Relaxed structures: Cmcm La3TaO7(110) on Pc Ag2ZnSiS4(010)

1 cell of La3TaO7(110) on 1 of Ag2ZnSiS4(010), with [1-10] along [100]; the film is strained by +1.4% and −5.0% in the plane and +1.8% along its normal. The learned potential PET-MAD placed the film on the substrate, for up to three pairs of terminations. DFT then relaxed up to 6 Å on each side of the interface, with the rest of the substrate held and the rest of the film rigid, and the same atoms of each slab alone.

The interface (12 Ag, 18 La, 42 O, 24 S, 6 Si, 6 Ta and 6 Zn atoms), relaxed in r2SCAN+rVV10:
114
Lattice="6.4021 0 0 -0.0649 7.8577 0 0 0 51.2" pbc="T T F"
S 3.693 6.219 6.649
S 4.041 1.838 6.973
Ag 5.93 5.83 7.529
S 1.083 0.064 7.576
Zn 6.156 1.883 7.714
Si 3.239 0.031 7.789
Ag 3.35 4.118 8.002
S 0.747 3.829 8.347
Ag -0.065 7.834 9.93
S 3.788 7.838 9.875
Si 0.008 3.986 10.352
S 4.279 4.074 10.421
Zn 3.191 5.993 11.127
Ag 3.086 1.981 11.186
S 0.851 5.757 11.177
S 0.596 2.172 11.322
S 3.778 6.128 13.399
Ag 6.261 5.905 13.533
S 4.054 1.79 13.556
Zn 6.378 2.027 13.571
S 1.091 0.139 14.324
Si 3.217 0.037 14.423
Ag 3.169 3.929 14.627
S 0.648 3.872 14.799
S 3.817 7.801 16.45
Ag 0 0 16.621
Si -0.017 3.966 16.826
S 4.26 4.068 16.925
Ag 3.092 1.976 17.716
S 0.821 5.719 17.693
Zn 3.145 5.955 17.677
S 0.61 2.199 17.85
S 3.753 6.089 19.917
Ag 6.23 6.03 20.018
S 4.068 1.779 20.117
Zn -0.01 2.117 20.117
S 1.124 0.204 20.799
Si 3.178 7.855 20.971
Ag 3.112 3.944 21.193
S 0.565 4 21.315
Ag 6.291 7.242 22.866
S 3.768 7.586 23.001
Ag 2.956 1.998 23.412
Si 6.313 3.906 23.369
S 4.182 4.11 23.541
S 0.508 1.982 24.017
S 0.747 5.517 24.498
Zn 3.053 5.828 24.779
La 5.375 0.333 26.213
O 3.897 6.498 26.253
La 1.942 2.647 26.559
O 4.059 2.121 26.783
O 1.173 0.492 27.116
O 1.707 4.679 27.498
O 5.375 0.148 28.571
O 0.561 2.489 28.733
La 3.545 6.221 28.752
O 5.376 4.695 28.862
Ta 0.88 0.457 29.116
La 4.409 2.446 29.234
Ta 0.832 4.391 29.214
O 2.746 0.705 29.428
O 1.042 6.409 29.522
O 2.749 4.127 29.791
O 0.444 0.798 30.987
O 0.51 4.168 31.158
O 3.824 6.43 31.164
O 4.09 2.38 31.515
La 6.034 6.371 31.801
La 2.857 0.479 32.263
La 2.822 4.411 32.262
La 6.015 2.447 32.721
O 1.595 6.368 32.957
O 1.828 2.441 33.268
O 5.254 0.213 33.496
O 5.228 4.682 33.501
O 2.97 0.23 34.99
O 4.612 2.444 35.041
O 2.938 4.66 34.992
La 1.209 6.374 35.266
Ta 4.854 0.48 35.439
Ta 4.824 4.409 35.44
La 2.034 2.446 35.614
O 5.033 6.375 35.838
O 0.339 0.732 35.883
O 0.307 4.159 35.892
O 4.454 0.749 37.38
O 4.423 4.137 37.381
O 1.417 6.379 37.611
O 1.65 2.451 37.922
La 3.632 6.371 38.158
La 0.455 0.479 38.619
La 0.42 4.411 38.619
La 3.613 2.447 39.078
O 5.595 6.368 39.314
O 2.755 0.238 39.709
O 5.825 2.498 39.682
O 2.83 4.725 39.871
O 0.553 0.202 41.147
O 2.211 2.478 41.369
O 0.538 4.657 41.377
La 5.251 6.386 41.619
Ta 2.454 0.482 41.674
Ta 2.395 4.399 41.752
O 4.326 0.747 41.923
La 6.089 2.313 42.132
O 4.313 4.151 42.239
O 2.67 6.418 42.164
O 1.742 0.717 43.467
O 2.095 4.39 43.745
O 5.703 6.096 44.117
La 1.395 6.54 44.294
O 5.527 2.589 44.374
La 4.368 4.198 44.621

The strained slab of Cmcm La3TaO7(110) alone (18 La, 42 O and 6 Ta atoms), relaxed in r2SCAN+rVV10:
66
Lattice="6.4021 0 0 -0.0649 7.8577 0 0 0 32" pbc="T T F"
La 5.312 0.283 6.828
O 4.125 6.49 7.018
La 1.864 2.652 7.117
O 3.954 2.187 7.3
O 1.161 0.504 7.669
O 1.591 4.65 8.004
O 5.358 0.211 9.169
O 0.555 2.497 9.292
La 3.548 6.24 9.301
O 5.356 4.694 9.51
Ta 0.875 0.474 9.689
La 4.385 2.468 9.791
Ta 0.818 4.404 9.786
O 2.737 0.724 9.991
O 1.028 6.419 10.061
O 2.729 4.14 10.317
O 0.458 0.797 11.562
O 0.527 4.175 11.737
O 3.82 6.442 11.757
O 4.089 2.399 12.072
La 6.031 6.379 12.369
La 2.853 0.487 12.831
La 2.819 4.419 12.83
La 6.012 2.455 13.289
O 1.591 6.376 13.525
O 1.824 2.449 13.836
O 5.251 0.221 14.063
O 5.225 4.69 14.069
O 2.967 0.238 15.558
O 4.608 2.452 15.609
O 2.934 4.668 15.56
La 1.206 6.382 15.834
Ta 4.851 0.488 16.007
Ta 4.821 4.417 16.008
La 2.031 2.454 16.182
O 5.03 6.383 16.406
O 0.336 0.74 16.451
O 0.303 4.167 16.46
O 4.451 0.757 17.948
O 4.42 4.145 17.949
O 1.414 6.387 18.179
O 1.647 2.459 18.49
La 3.628 6.379 18.726
La 0.451 0.487 19.187
La 0.417 4.419 19.187
La 3.61 2.455 19.645
O 5.591 6.376 19.882
O 5.821 2.506 20.25
O 2.752 0.246 20.277
O 2.826 4.733 20.439
O 0.549 0.21 21.715
O 2.208 2.486 21.937
O 0.535 4.665 21.945
Ta 2.451 0.49 22.242
La 5.248 6.394 22.187
Ta 2.391 4.407 22.32
O 4.323 0.755 22.49
La 6.086 2.321 22.7
O 2.667 6.426 22.732
O 4.309 4.159 22.807
O 1.739 0.725 24.035
O 2.092 4.398 24.313
O 5.699 6.104 24.684
O 5.523 2.597 24.942
La 1.391 6.548 24.862
La 4.365 4.206 25.189

The interface (12 Ag, 18 La, 42 O, 24 S, 6 Si, 6 Ta and 6 Zn atoms), relaxed in r2SCAN+rVV10:
114
Lattice="6.4021 0 0 -0.0649 7.8577 0 0 0 53.76" pbc="T T F"
S 3.693 6.219 7.058
S 4.041 1.838 7.382
Ag 5.93 5.83 7.938
S 1.083 0.064 7.985
Zn 6.156 1.883 8.123
Si 3.239 0.031 8.198
Ag 3.35 4.118 8.411
S 0.747 3.829 8.756
Ag -0.065 7.834 10.339
S 3.788 7.838 10.284
Si 0.008 3.986 10.761
S 4.279 4.074 10.83
Zn 3.191 5.993 11.536
Ag 3.086 1.981 11.595
S 0.851 5.757 11.586
S 0.596 2.172 11.731
S 3.778 6.128 13.808
Ag 6.261 5.905 13.942
S 4.054 1.79 13.964
Zn 6.378 2.027 13.98
S 1.091 0.139 14.733
Si 3.217 0.037 14.832
Ag 3.169 3.929 15.036
S 0.648 3.872 15.208
S 3.817 7.801 16.858
Ag 0 0 17.03
Si -0.017 3.966 17.235
S 4.26 4.068 17.334
Ag 3.092 1.976 18.125
S 0.821 5.719 18.102
Zn 3.145 5.955 18.086
S 0.61 2.199 18.259
S 3.804 6.135 20.319
S 4.064 1.844 20.45
Zn -0.003 2.029 20.524
Ag 6.308 5.884 20.501
S 1.113 0.139 21.309
Si 3.255 0.073 21.296
Ag 3.144 3.965 21.599
S 0.622 3.854 21.821
S 3.977 7.854 23.275
Ag 0.22 0.299 23.755
S 4.205 3.996 23.923
Si 6.346 3.99 23.868
Ag 2.729 1.893 24.126
Zn 3.138 6.059 24.406
S 0.761 5.8 24.655
S 0.579 2.413 25.164
O 3.633 6.247 26.199
La 2.615 4.514 27.232
La 5.489 6.724 27.424
O 1.155 6.011 27.976
O 4.787 4.519 28.202
O 5.385 0.915 28.521
O 2.548 4.169 29.613
O 2.598 0.924 29.788
O 4.127 6.55 29.753
La 0.755 2.454 29.937
Ta 4.453 0.6 30.196
Ta 4.445 4.537 30.16
La 1.541 6.512 30.272
O 4.666 2.612 30.575
O 6.307 4.734 30.601
O 6.37 0.36 30.85
O 3.97 4.859 32.042
O 4.089 0.374 32.148
O 1.04 2.605 32.201
O 1.234 6.453 32.576
La 3.256 2.575 32.843
La 0.044 0.614 33.304
La 0.014 4.54 33.304
La 3.172 6.508 33.763
O 5.219 2.571 33.999
O 5.387 6.502 34.31
O 2.45 0.885 34.543
O 2.411 4.274 34.537
O 0.16 0.864 36.034
O 0.127 4.291 36.031
O 1.769 6.505 36.083
La 4.833 2.577 36.307
Ta 2.046 0.613 36.482
Ta 2.012 4.541 36.481
La 5.593 6.507 36.656
O 3.931 0.363 36.934
O 2.256 2.579 36.88
O 3.898 4.793 36.924
O 1.645 0.341 38.423
O 1.612 4.81 38.422
O 5.041 2.582 38.653
O 5.209 6.512 38.964
La 0.854 2.575 39.2
La 4.044 0.614 39.66
La 4.014 4.54 39.661
La 0.77 6.508 40.119
O 2.817 2.571 40.356
O 0.055 0.911 40.845
O -0.023 4.302 40.813
O 2.992 6.52 40.767
O 4.114 4.298 42.179
O 4.151 0.832 42.281
O 5.769 6.535 42.342
Ta 6.023 0.62 42.744
La 2.523 2.591 42.717
Ta 6.031 4.558 42.779
La 3.282 6.431 43.015
O 6.32 2.61 43.203
O 1.493 4.865 43.176
O 1.511 0.277 43.272
O 5.233 4.849 44.502
O 5.584 0.461 44.643
O 2.888 2.019 45.093
La 5.021 2.7 45.483
La 1.329 0.541 45.725
O 0.214 1.948 46.788

The strained slab of Cmcm La3TaO7(110) alone (18 La, 42 O and 6 Ta atoms), relaxed in r2SCAN+rVV10:
66
Lattice="6.4021 0 0 -0.0649 7.8577 0 0 0 34.56" pbc="T T F"
O 3.817 5.913 6.928
La 2.709 4.494 8.004
La 5.416 6.655 8.277
O 1.161 5.992 8.642
O 4.842 4.44 9.083
O 5.335 0.921 9.312
O 2.539 4.212 10.46
O 2.58 0.936 10.585
O 4.109 6.547 10.561
La 0.742 2.488 10.762
Ta 4.436 0.617 11.003
Ta 4.426 4.544 11.012
La 1.502 6.522 11.03
O 4.649 2.614 11.412
O 6.301 4.753 11.439
O 6.357 0.376 11.637
O 4.001 4.849 12.903
O 4.088 0.374 12.953
O 1.038 2.609 13.009
O 1.252 6.464 13.346
La 3.257 2.579 13.653
La 0.046 0.618 14.114
La 0.015 4.544 14.115
La 3.174 6.512 14.573
O 5.22 2.575 14.809
O 5.388 6.506 15.12
O 2.412 4.278 15.348
O 2.451 0.889 15.353
O 0.161 0.867 16.844
O 0.129 4.295 16.842
O 1.77 6.509 16.893
La 4.835 2.581 17.118
Ta 2.047 0.616 17.292
Ta 2.013 4.545 17.291
La 5.594 6.511 17.466
O 3.932 0.367 17.744
O 2.257 2.583 17.69
O 3.899 4.797 17.735
O 1.646 0.344 19.233
O 1.613 4.814 19.232
O 5.043 2.586 19.463
O 5.211 6.516 19.774
La 0.855 2.579 20.01
La 4.045 0.618 20.471
La 4.015 4.544 20.471
La 0.772 6.512 20.93
O 2.818 2.575 21.166
O -0.022 4.306 21.623
O 2.994 6.524 21.577
O 0.056 0.915 21.655
O 4.115 4.301 22.989
O 4.153 0.835 23.092
O 5.771 6.538 23.152
La 2.525 2.595 23.527
Ta 6.025 0.624 23.555
Ta 6.033 4.562 23.589
La 3.284 6.435 23.825
O 6.321 2.614 24.013
O 1.495 4.868 23.986
O 1.512 0.28 24.082
O 5.235 4.853 25.313
O 5.585 0.465 25.453
O 2.889 2.023 25.903
La 5.022 2.703 26.293
La 1.331 0.544 26.535
O 0.215 1.952 27.598

The interface (12 Ag, 18 La, 42 O, 24 S, 6 Si, 6 Ta and 6 Zn atoms), relaxed in r2SCAN+rVV10:
114
Lattice="6.4021 0 0 -0.0649 7.8577 0 0 0 53.76" pbc="T T F"
S 3.693 6.219 6.654
S 4.041 1.838 6.978
Ag 5.93 5.83 7.534
S 1.083 0.064 7.581
Zn 6.156 1.883 7.719
Si 3.239 0.031 7.794
Ag 3.35 4.118 8.007
S 0.747 3.829 8.352
Ag -0.065 7.834 9.935
S 3.788 7.838 9.88
Si 0.008 3.986 10.357
S 4.279 4.074 10.426
Zn 3.191 5.993 11.132
Ag 3.086 1.981 11.191
S 0.851 5.757 11.182
S 0.596 2.172 11.327
S 3.778 6.128 13.404
Ag 6.261 5.905 13.538
S 4.054 1.79 13.56
Zn 6.378 2.027 13.576
S 1.091 0.139 14.329
Si 3.217 0.037 14.428
Ag 3.169 3.929 14.632
S 0.648 3.872 14.804
S 3.817 7.801 16.454
Ag 0 0 16.626
Si -0.017 3.966 16.831
S 4.26 4.068 16.93
Ag 3.092 1.976 17.721
S 0.821 5.719 17.698
Zn 3.145 5.955 17.682
S 0.61 2.199 17.855
S 3.806 6.105 19.907
S 4.064 1.856 20.058
Zn 0.002 2.02 20.122
Ag 6.308 5.858 20.102
S 1.12 0.125 20.87
Si 3.262 0.056 20.869
Ag 3.207 3.969 21.324
S 0.655 3.844 21.435
S 3.969 7.794 22.829
Ag 0.188 0.101 23.308
Si 0.024 3.915 23.492
Ag 2.805 1.887 23.677
S 4.283 3.979 23.701
Zn 3.177 5.988 24.052
S 0.829 5.702 24.337
S 0.592 2.236 24.665
O 3.662 6.785 25.689
La 1.862 7.758 26.751
La 4.755 5.556 27.189
O 6.289 7.054 27.499
O 2.711 6.035 28.254
O 2.166 1.184 28.549
O 4.982 5.639 29.613
O 4.938 1.303 29.826
O 3.393 3.536 29.821
La 0.253 7.512 29.917
Ta 3.08 1.655 30.215
Ta 3.06 5.531 30.187
La 6.029 3.461 30.291
O 1.187 5.243 30.511
O 2.876 7.446 30.642
O 1.17 1.79 30.868
O 3.415 5.251 32.108
O 3.42 1.852 32.173
O 0.002 7.395 32.259
O 6.184 3.586 32.508
La 4.184 7.482 32.86
La 1.059 1.585 33.321
La 1.024 5.517 33.322
La 4.268 3.549 33.78
O 2.222 7.486 34.017
O 2.054 3.555 34.327
O 5.055 1.314 34.56
O 5.029 5.783 34.555
O 0.911 5.766 36.049
O 0.943 1.336 36.051
O 5.672 3.552 36.1
La 2.607 7.48 36.325
Ta 5.46 1.587 36.499
Ta 5.429 5.516 36.498
La 1.847 3.55 36.673
O 3.542 5.264 36.942
O 5.185 7.478 36.898
O 3.575 1.837 36.952
O 5.86 1.859 38.44
O 5.829 5.247 38.439
O 2.399 7.475 38.67
O 2.231 3.545 38.981
La 0.185 7.482 39.217
La 3.461 1.585 39.678
La 3.427 5.517 39.678
La 0.268 3.549 40.136
O 4.624 7.486 40.373
O 4.451 3.496 40.773
O 1.06 1.311 40.85
O 1.024 5.788 40.857
O 3.306 5.743 42.158
O 1.576 3.526 42.321
O 3.319 1.303 42.363
La 4.858 7.403 42.632
Ta 1.444 1.573 42.768
Ta 1.402 5.552 42.816
La 4.206 3.574 43.109
O 5.943 5.244 43.239
O 1.052 7.47 43.18
O 5.919 1.735 43.306
O 2.302 5.087 44.48
O 1.85 2.089 44.634
O 4.549 2.977 45.603
La 6.215 1.56 45.759
La 2.541 3.709 46.261
O 0.928 2.626 47.214

The strained slab of Cmcm La3TaO7(110) alone (18 La, 42 O and 6 Ta atoms), relaxed in r2SCAN+rVV10:
66
Lattice="6.4021 0 0 -0.0649 7.8577 0 0 0 34.56" pbc="T T F"
O 3.579 6.47 6.514
La 1.941 7.552 7.515
La 4.667 5.413 8.005
O 6.327 6.847 8.19
O 2.66 5.958 9.099
O 2.195 1.112 9.286
O 4.939 1.264 10.549
O 4.962 5.622 10.454
O 3.386 3.498 10.588
La 0.249 7.457 10.663
Ta 3.075 1.596 10.963
Ta 3.047 5.476 11.015
La 6.014 3.421 11.09
O 1.169 5.203 11.356
O 2.869 7.406 11.437
O 1.17 1.751 11.611
O 3.435 1.817 12.926
O 3.405 5.204 12.926
O 0.002 7.373 13.021
O 6.189 3.534 13.3
La 4.187 7.446 13.639
La 1.062 1.549 14.1
La 1.027 5.48 14.101
La 4.271 3.512 14.559
O 2.224 7.449 14.796
O 2.056 3.518 15.106
O 5.058 1.277 15.339
O 5.032 5.747 15.334
O 0.946 1.299 16.83
O 0.913 5.729 16.828
O 5.674 3.515 16.879
La 2.609 7.443 17.104
Ta 5.462 1.55 17.278
Ta 5.431 5.479 17.278
La 1.85 3.514 17.452
O 3.577 1.8 17.731
O 3.545 5.227 17.721
O 5.187 7.442 17.677
O 5.863 1.822 19.219
O 5.831 5.21 19.218
O 2.402 7.438 19.449
O 2.234 3.508 19.76
La 0.187 7.446 19.996
La 3.464 1.549 20.457
La 3.429 5.48 20.458
La 0.271 3.512 20.916
O 4.626 7.449 21.152
O 1.062 1.274 21.629
O 4.454 3.459 21.552
O 1.027 5.751 21.637
O 3.308 5.706 22.937
O 3.322 1.266 23.142
O 1.579 3.489 23.101
La 4.861 7.366 23.411
Ta 1.447 1.537 23.547
Ta 1.405 5.515 23.595
La 4.208 3.537 23.888
O 5.946 5.207 24.018
O 1.054 7.433 23.959
O 5.922 1.698 24.085
O 2.304 5.051 25.259
O 1.853 2.052 25.414
O 4.551 2.94 26.383
La 6.218 1.523 26.538
La 2.543 3.672 27.04
O 0.93 2.59 27.994
